Relaxed structures: P42/mnm IrO2(100) on P21/c Pd7Se2(001)

6 cells of IrO2(100) on 3 of Pd7Se2(001), with [01-1] along [100]; the film is strained by +4.0% and +1.7% in the plane and −3.9% along its normal. The learned potential PET-MAD placed the film on the substrate, for up to three pairs of terminations. DFT then relaxed up to 6 Å on each side of the interface, with the rest of the substrate held and the rest of the film rigid, and the same atoms of each slab alone.

The interface (36 Ir, 72 O, 63 Pd and 18 Se atoms), relaxed in r2SCAN+rVV10:
189
Lattice="0 5.5676 0 -16.0924 0 0 0 0 40.32" pbc="T T F"
Se -11.75 0.734 6.624
Se -6.386 0.734 6.624
Se -1.021 0.734 6.624
Pd -16.052 2.848 7.341
Pd -10.688 2.848 7.341
Pd -5.324 2.848 7.341
Pd -13.367 2.048 7.82
Pd -8.003 2.048 7.82
Pd -2.639 2.048 7.82
Pd -15.267 0.006 8.001
Pd -9.903 0.006 8.001
Pd -4.539 0.006 8.001
Pd -12.539 4.781 8.486
Pd -7.175 4.781 8.486
Pd -1.811 4.781 8.486
Se -14.569 3.588 9.311
Se -9.205 3.588 9.311
Se -3.841 3.588 9.311
Pd -11.275 1.934 9.774
Pd -5.91 1.934 9.774
Pd -0.546 1.934 9.774
Pd -13.956 0.941 10.27
Pd -8.592 0.941 10.27
Pd -3.228 0.941 10.27
Pd -10.795 4.821 10.776
Pd -5.431 4.821 10.776
Pd -0.067 4.821 10.776
Pd -13.127 3.422 11.371
Pd -7.763 3.422 11.371
Pd -2.398 3.422 11.371
Se -12.187 0.992 11.96
Se -6.823 0.992 11.96
Se -1.459 0.992 11.96
Pd -15.561 2.441 12.22
Pd -10.197 2.441 12.22
Pd -4.833 2.441 12.22
Pd -14.253 5.489 12.772
Pd -8.889 5.489 12.772
Pd -3.524 5.489 12.772
Pd -11.57 4.734 13.573
Pd -6.206 4.734 13.573
Pd -0.842 4.734 13.573
Pd -12.879 2.215 14.125
Pd -7.515 2.215 14.125
Pd -2.151 2.215 14.125
Se -14.869 3.664 14.385
Se -9.505 3.664 14.385
Se -4.141 3.664 14.385
Pd -10.331 1.311 14.809
Pd -15.698 1.249 14.908
Pd -5.034 1.215 15.047
Pd -13.444 5.233 15.547
Pd -8.004 5.372 15.514
Pd -2.723 5.309 15.569
Pd -5.851 3.745 16.057
Pd -0.443 3.638 16.224
Pd -11.12 3.702 16.306
Se -11.97 1.17 16.699
Pd -8.393 2.685 16.683
Pd -13.94 2.637 16.823
Pd -3.187 2.655 16.774
Se -1.144 1.258 16.877
Se -6.496 1.151 17.022
Pd -9.784 0.382 17.415
Pd -15.23 0.082 17.65
Pd -4.599 5.431 17.835
Pd -1.927 4.873 18.239
Pd -12.654 4.944 18.353
Pd -7.446 4.875 18.377
Se -9.769 3.6 18.531
Pd -5.531 2.859 18.566
Pd -11.811 2.226 19.029
Pd -0.579 2.358 19.02
Pd -3.131 1.65 19.229
Se -14.308 3.262 19.159
Pd -8.323 1.799 19.424
Se -3.604 3.971 19.717
Pd -10.426 5.334 19.946
Pd -14.117 1.119 20.103
Pd -0.307 5.302 20.242
Pd -6 1.1 20.356
O -8.469 2.963 21.136
O -0.48 3.022 21.064
O -11.175 1.208 21.183
O -3.149 1.171 21.213
O -5.878 4.831 21.217
O -13.799 4.971 21.228
Ir -1.295 1.342 21.915
Ir -6.654 3.136 21.929
Ir -14.688 3.215 21.866
Ir -3.987 5.013 21.884
Ir -9.329 1.379 22.01
Ir -12.015 5.098 22.044
O -15.53 1.577 22.688
O -12.813 3.405 22.69
O -4.802 3.351 22.702
O -2.108 5.23 22.686
O -7.477 1.531 22.773
O -10.152 5.295 22.799
O -4.787 0.619 23.323
O -12.876 0.702 23.318
O -10.186 2.541 23.318
O -2.141 2.521 23.285
O -15.548 4.382 23.255
O -7.505 4.375 23.287
Ir -6.64 0.419 24.113
Ir -14.717 0.457 24.078
Ir -12.027 2.319 24.11
Ir -3.968 2.284 24.091
Ir -1.296 4.147 24.077
Ir -9.322 4.159 24.126
O -8.476 0.209 24.944
O -0.458 0.223 24.893
O -13.871 2.092 24.914
O -5.797 2.055 24.929
O -11.174 3.941 24.933
O -3.126 3.925 24.912
O -3.122 1.141 25.432
O -11.176 1.151 25.441
O -8.479 2.986 25.436
O -0.446 3.003 25.424
O -5.796 4.834 25.433
O -13.866 4.861 25.421
Ir -1.292 1.374 26.25
Ir -9.338 1.373 26.261
Ir -14.709 3.235 26.253
Ir -6.651 3.222 26.259
Ir -12.027 5.091 26.257
Ir -3.97 5.081 26.254
O -15.554 1.608 27.082
O -7.508 1.608 27.082
O -12.872 3.464 27.082
O -4.826 3.464 27.082
O -10.19 5.32 27.082
O -2.144 5.32 27.082
O -12.873 0.679 27.578
O -4.827 0.679 27.578
O -10.191 2.535 27.578
O -2.145 2.535 27.578
O -15.555 4.391 27.578
O -7.509 4.391 27.578
Ir -14.708 0.443 28.405
Ir -6.662 0.443 28.405
Ir -12.026 2.299 28.405
Ir -3.979 2.299 28.405
Ir -9.344 4.154 28.405
Ir -1.297 4.154 28.405
O -8.487 0.198 29.262
O -0.441 0.198 29.262
O -13.851 2.053 29.262
O -5.805 2.053 29.262
O -11.169 3.909 29.262
O -3.123 3.909 29.262
O -11.165 1.121 29.707
O -3.119 1.121 29.707
O -8.483 2.977 29.707
O -0.437 2.977 29.707
O -13.847 4.832 29.707
O -5.801 4.832 29.707
Ir -9.345 1.372 30.568
Ir -1.299 1.372 30.568
Ir -14.71 3.228 30.568
Ir -6.663 3.228 30.568
Ir -12.027 5.084 30.568
Ir -3.981 5.084 30.568
O -15.592 1.652 31.465
O -7.545 1.652 31.465
O -12.909 3.508 31.465
O -4.863 3.508 31.465
O -10.227 5.364 31.465
O -2.181 5.364 31.465
O -12.868 0.674 31.877
O -4.822 0.674 31.877
O -10.186 2.53 31.877
O -2.14 2.53 31.877
O -15.55 4.386 31.877
O -7.504 4.386 31.877
Ir -14.727 0.484 32.706
Ir -6.68 0.484 32.706
Ir -12.044 2.339 32.706
Ir -3.998 2.339 32.706
Ir -9.363 4.195 32.706
Ir -1.316 4.195 32.706
O -8.34 0.005 33.672
O -0.294 0.005 33.672
O -13.705 1.861 33.672
O -5.658 1.861 33.672
O -11.023 3.717 33.672
O -2.976 3.717 33.672

The strained slab of P42/mnm IrO2(100) alone (36 Ir and 72 O atoms), relaxed in r2SCAN+rVV10:
108
Lattice="0 5.5676 0 -16.0924 0 0 0 0 25.92" pbc="T T F"
O -11.077 1.054 6.69
O -3.03 1.054 6.689
O -8.395 2.91 6.689
O -0.348 2.91 6.689
O -13.759 4.766 6.689
O -5.713 4.766 6.689
Ir -9.345 1.43 7.592
Ir -1.298 1.429 7.591
Ir -14.709 3.286 7.591
Ir -6.662 3.286 7.591
Ir -12.027 5.141 7.591
Ir -3.981 5.141 7.592
O -15.53 1.612 8.387
O -7.484 1.612 8.387
O -12.848 3.467 8.387
O -4.802 3.468 8.387
O -10.166 5.324 8.386
O -2.12 5.324 8.387
O -12.882 0.714 8.874
O -4.836 0.714 8.874
O -10.201 2.57 8.874
O -2.154 2.569 8.874
O -15.565 4.425 8.874
O -7.518 4.425 8.874
Ir -14.702 0.466 9.724
Ir -6.657 0.466 9.724
Ir -12.021 2.322 9.725
Ir -3.974 2.322 9.725
Ir -9.338 4.178 9.724
Ir -1.292 4.178 9.724
O -8.48 0.222 10.565
O -0.433 0.222 10.565
O -13.844 2.078 10.565
O -5.797 2.078 10.565
O -11.161 3.934 10.565
O -3.115 3.934 10.565
O -11.159 1.143 11.044
O -3.113 1.143 11.044
O -8.477 2.999 11.044
O -0.431 2.999 11.044
O -13.841 4.854 11.044
O -5.795 4.855 11.044
Ir -9.333 1.386 11.885
Ir -1.287 1.386 11.885
Ir -14.698 3.242 11.885
Ir -6.651 3.242 11.885
Ir -12.015 5.098 11.885
Ir -3.969 5.098 11.885
O -15.549 1.62 12.711
O -7.503 1.62 12.711
O -12.867 3.476 12.711
O -4.821 3.476 12.711
O -10.185 5.332 12.711
O -2.139 5.332 12.711
O -12.868 0.691 13.207
O -4.822 0.691 13.207
O -10.186 2.547 13.207
O -2.14 2.547 13.207
O -15.55 4.403 13.207
O -7.504 4.403 13.207
Ir -14.703 0.455 14.034
Ir -6.656 0.455 14.034
Ir -12.021 2.311 14.034
Ir -3.974 2.311 14.034
Ir -9.338 4.166 14.034
Ir -1.292 4.166 14.034
O -8.482 0.21 14.891
O -0.436 0.21 14.891
O -13.846 2.066 14.891
O -5.8 2.066 14.891
O -11.164 3.921 14.891
O -3.118 3.921 14.891
O -11.16 1.133 15.336
O -3.114 1.133 15.336
O -8.478 2.989 15.336
O -0.432 2.989 15.336
O -13.842 4.844 15.336
O -5.796 4.844 15.336
Ir -9.34 1.384 16.197
Ir -1.294 1.384 16.197
Ir -14.704 3.24 16.197
Ir -6.658 3.24 16.197
Ir -12.022 5.096 16.197
Ir -3.976 5.096 16.197
O -15.586 1.664 17.094
O -7.54 1.664 17.094
O -12.904 3.52 17.094
O -4.858 3.52 17.094
O -10.222 5.376 17.094
O -2.176 5.376 17.094
O -12.863 0.686 17.506
O -4.816 0.686 17.506
O -10.181 2.542 17.506
O -2.134 2.542 17.506
O -15.545 4.398 17.506
O -7.498 4.398 17.506
Ir -14.721 0.496 18.335
Ir -6.675 0.496 18.335
Ir -12.039 2.352 18.335
Ir -3.993 2.352 18.335
Ir -9.357 4.207 18.335
Ir -1.311 4.207 18.335
O -8.335 0.017 19.301
O -0.289 0.017 19.301
O -13.699 1.873 19.301
O -5.653 1.873 19.301
O -11.017 3.729 19.301
O -2.971 3.729 19.301

The interface (36 Ir, 72 O, 63 Pd and 18 Se atoms), relaxed in r2SCAN+rVV10:
189
Lattice="0 5.5676 0 -16.0924 0 0 0 0 40.32" pbc="T T F"
Se -11.654 0.881 6.727
Se -6.29 0.881 6.727
Se -0.926 0.881 6.727
Pd -13.211 4.628 6.949
Pd -7.847 4.628 6.949
Pd -2.483 4.628 6.949
Pd -10.841 3.014 7.68
Pd -5.477 3.014 7.68
Pd -0.112 3.014 7.68
Pd -13.448 1.944 8.033
Pd -8.084 1.944 8.033
Pd -2.72 1.944 8.033
Pd -15.498 0.015 8.414
Pd -10.134 0.015 8.414
Pd -4.77 0.015 8.414
Pd -12.63 4.618 9.457
Pd -7.266 4.618 9.457
Pd -1.901 4.618 9.457
Se -14.699 3.397 9.666
Se -9.335 3.397 9.666
Se -3.971 3.397 9.666
Pd -11.39 1.877 10.122
Pd -6.026 1.877 10.122
Pd -0.662 1.877 10.122
Pd -14.049 1.083 10.649
Pd -8.685 1.083 10.649
Pd -3.321 1.083 10.649
Pd -16.027 4.825 11.243
Pd -10.663 4.825 11.243
Pd -5.299 4.825 11.243
Pd -12.977 3.37 11.93
Pd -7.613 3.37 11.93
Pd -2.249 3.37 11.93
Se -12.187 0.992 12.379
Se -6.823 0.992 12.379
Se -1.459 0.992 12.379
Pd -15.561 2.441 12.639
Pd -10.197 2.441 12.639
Pd -4.833 2.441 12.639
Pd -14.253 5.489 13.191
Pd -8.889 5.489 13.191
Pd -3.524 5.489 13.191
Pd -11.57 4.734 13.992
Pd -6.206 4.734 13.992
Pd -0.842 4.734 13.992
Pd -12.879 2.215 14.544
Pd -7.515 2.215 14.544
Pd -2.151 2.215 14.544
Se -4.154 3.618 14.811
Se -14.815 3.719 14.835
Se -9.484 3.666 14.793
Pd -15.695 1.286 15.291
Pd -10.386 1.266 15.317
Pd -5.017 1.161 15.459
Pd -8.039 5.382 15.925
Pd -2.692 5.274 15.954
Pd -13.365 5.386 16
Pd -6.013 3.568 16.438
Pd -11.253 3.766 16.542
Pd -0.435 3.64 16.639
Pd -3.197 2.74 17.109
Pd -8.635 2.798 17.053
Se -1.255 1.229 17.188
Pd -13.936 2.754 17.241
Se -11.895 1.398 17.338
Se -6.655 1.012 17.473
Pd -9.867 0.225 17.846
Pd -15.177 0.29 17.945
Pd -4.611 5.238 18.005
Pd -1.656 4.835 18.825
Pd -5.459 2.531 18.897
Pd -12.541 5.02 18.872
Pd -10.738 2.917 19.047
Pd -7.344 4.472 18.988
Se -14.698 3.936 19.307
Pd -3.083 1.397 19.441
Pd -7.984 1.638 19.433
Pd -0.44 2.253 19.366
Se -3.66 3.807 19.829
Pd -13.293 2.155 20.039
Se -9.554 4.894 19.992
O -9.28 2.347 20.919
O -12.096 0.657 21.013
O -6.645 4.364 21.032
O -4.007 0.798 21.221
O -1.299 2.588 21.215
O -14.845 4.476 21.166
Ir -10.193 0.776 21.801
Ir -12.903 4.562 21.846
Ir -4.785 4.592 21.804
Ir -2.126 0.893 21.936
Ir -15.555 2.705 21.939
Ir -7.481 2.713 21.851
O -8.325 1.036 22.624
O -0.249 1.002 22.631
O -5.63 2.896 22.584
O -11.055 4.715 22.611
O -13.69 2.901 22.659
O -2.938 4.784 22.657
O -13.698 0.149 23.215
O -5.69 0.152 23.203
O -11.025 2 23.167
O -8.36 3.859 23.181
O -2.974 2.009 23.271
O -0.282 3.837 23.3
Ir -12.853 1.782 24.003
Ir -4.845 1.792 23.999
Ir -10.201 3.628 23.991
Ir -2.147 3.658 24.039
Ir -15.536 5.493 24.028
Ir -7.518 5.501 23.995
O -14.696 1.56 24.836
O -6.68 1.571 24.814
O -12.02 3.408 24.833
O -3.999 3.433 24.823
O -9.354 5.266 24.82
O -1.294 5.291 24.838
O -12.015 0.623 25.335
O -3.994 0.638 25.345
O -9.344 2.483 25.33
O -6.669 4.343 25.334
O -1.301 2.489 25.359
O -14.697 4.337 25.358
Ir -10.191 0.859 26.161
Ir -2.151 0.867 26.171
Ir -15.554 2.716 26.17
Ir -7.514 2.719 26.16
Ir -12.87 4.571 26.168
Ir -4.836 4.579 26.165
O -8.362 1.097 26.992
O -0.316 1.097 26.992
O -13.726 2.953 26.992
O -5.68 2.953 26.992
O -11.044 4.809 26.992
O -2.998 4.809 26.992
O -13.728 0.168 27.488
O -5.681 0.168 27.488
O -11.046 2.023 27.488
O -2.999 2.023 27.488
O -8.363 3.879 27.488
O -0.317 3.879 27.488
Ir -12.88 1.787 28.316
Ir -4.834 1.787 28.316
Ir -10.198 3.643 28.316
Ir -2.152 3.643 28.316
Ir -15.562 5.499 28.316
Ir -7.516 5.499 28.316
O -14.706 1.542 29.172
O -6.659 1.542 29.172
O -12.024 3.398 29.172
O -3.977 3.398 29.172
O -9.341 5.254 29.172
O -1.295 5.254 29.172
O -12.02 0.609 29.617
O -3.973 0.609 29.617
O -9.338 2.465 29.617
O -1.291 2.465 29.617
O -14.702 4.321 29.617
O -6.656 4.321 29.617
Ir -10.2 0.861 30.478
Ir -2.154 0.861 30.478
Ir -15.564 2.717 30.478
Ir -7.518 2.717 30.478
Ir -12.882 4.573 30.478
Ir -4.836 4.573 30.478
O -8.4 1.141 31.375
O -0.353 1.141 31.375
O -13.764 2.996 31.375
O -5.718 2.996 31.375
O -11.082 4.852 31.375
O -3.035 4.852 31.375
O -13.722 0.163 31.788
O -5.676 0.163 31.788
O -11.04 2.018 31.788
O -2.994 2.018 31.788
O -8.358 3.874 31.788
O -0.312 3.874 31.788
Ir -12.899 1.828 32.616
Ir -4.853 1.828 32.616
Ir -10.217 3.684 32.616
Ir -2.171 3.684 32.616
Ir -15.581 5.54 32.616
Ir -7.535 5.54 32.616
O -14.559 1.35 33.582
O -6.513 1.35 33.582
O -11.877 3.206 33.582
O -3.831 3.206 33.582
O -9.195 5.061 33.582
O -1.149 5.061 33.582
